Relaxed crystal structures

Gd2Au2Sn (P4/mbm), relaxed in r2SCAN:
{"group": "P4/mbm", "cell": {"a": 7.918, "c": 3.828}, "sites": [["Gd", "4g", 0.1713, 0.6713, 0], ["Au", "4h", 0.3731, 0.8731, 0.5], ["Sn", "2b", 0, 0, 0.5]]}

Gd2AlGe2 (P4/mbm), relaxed in r2SCAN:
{"group": "P4/mbm", "cell": {"a": 6.993, "c": 4.413}, "sites": [["Gd", "4g", 0.1771, 0.6771, 0], ["Ge", "4h", 0.3719, 0.8719, 0.5], ["Al", "2b", 0, 0, 0.5]]}

Gd2Pd2Pb (P4/mbm), relaxed in r2SCAN:
{"group": "P4/mbm", "cell": {"a": 7.823, "c": 3.739}, "sites": [["Gd", "4g", 0.1743, 0.6743, 0], ["Pd", "4h", 0.3749, 0.8749, 0.5], ["Pb", "2b", 0, 0, 0.5]]}

Gd2Pd2Tl (P4/mbm), relaxed in r2SCAN:
{"group": "P4/mbm", "cell": {"a": 7.805, "c": 3.716}, "sites": [["Gd", "4g", 0.175, 0.675, 0], ["Pd", "4h", 0.3744, 0.8744, 0.5], ["Tl", "2b", 0, 0, 0.5]]}

Gd2Pt2Pb (P4/mbm), relaxed in r2SCAN:
{"group": "P4/mbm", "cell": {"a": 7.908, "c": 3.67}, "sites": [["Gd", "4g", 0.1709, 0.6709, 0], ["Pt", "4h", 0.3734, 0.8734, 0.5], ["Pb", "2b", 0, 0, 0.5]]}

Gd2Pd2Sn (P4/mbm), relaxed in r2SCAN:
{"group": "P4/mbm", "cell": {"a": 7.692, "c": 3.783}, "sites": [["Gd", "4g", 0.1756, 0.6756, 0], ["Pd", "4h", 0.3728, 0.8728, 0.5], ["Sn", "2b", 0, 0, 0.5]]}

Gd2Ni2Pb (P4/mbm), relaxed in r2SCAN:
{"group": "P4/mbm", "cell": {"a": 7.461, "c": 3.716}, "sites": [["Gd", "4g", 0.1743, 0.6743, 0], ["Ni", "4h", 0.3834, 0.8834, 0.5], ["Pb", "2b", 0, 0, 0.5]]}

Gd2Pd2Bi (P4/mbm), relaxed in r2SCAN:
{"group": "P4/mbm", "cell": {"a": 7.853, "c": 3.753}, "sites": [["Gd", "4g", 0.1728, 0.6728, 0], ["Pd", "4h", 0.3764, 0.8764, 0.5], ["Bi", "2b", 0, 0, 0.5]]}

Gd2MgCu2 (P4/mbm), relaxed in r2SCAN:
{"group": "P4/mbm", "cell": {"a": 7.649, "c": 3.768}, "sites": [["Gd", "4g", 0.1704, 0.6704, 0], ["Cu", "4h", 0.3791, 0.8791, 0.5], ["Mg", "2b", 0, 0, 0.5]]}

Gd2Au2Cd (P4/mbm), relaxed in r2SCAN:
{"group": "P4/mbm", "cell": {"a": 7.935, "c": 3.806}, "sites": [["Gd", "4g", 0.1701, 0.6701, 0], ["Au", "4h", 0.3706, 0.8706, 0.5], ["Cd", "2b", 0, 0, 0.5]]}

Gd2Ag2Cd (P4/mbm), relaxed in r2SCAN:
{"group": "P4/mbm", "cell": {"a": 7.829, "c": 3.989}, "sites": [["Gd", "4g", 0.1726, 0.6726, 0], ["Ag", "4h", 0.3728, 0.8728, 0.5], ["Cd", "2b", 0, 0, 0.5]]}

Gd2Ag2Zn (P4/mbm), relaxed in r2SCAN:
{"group": "P4/mbm", "cell": {"a": 7.279, "c": 4.41}, "sites": [["Gd", "4g", 0.1742, 0.6742, 0], ["Ag", "4h", 0.366, 0.866, 0.5], ["Zn", "2b", 0, 0, 0.5]]}
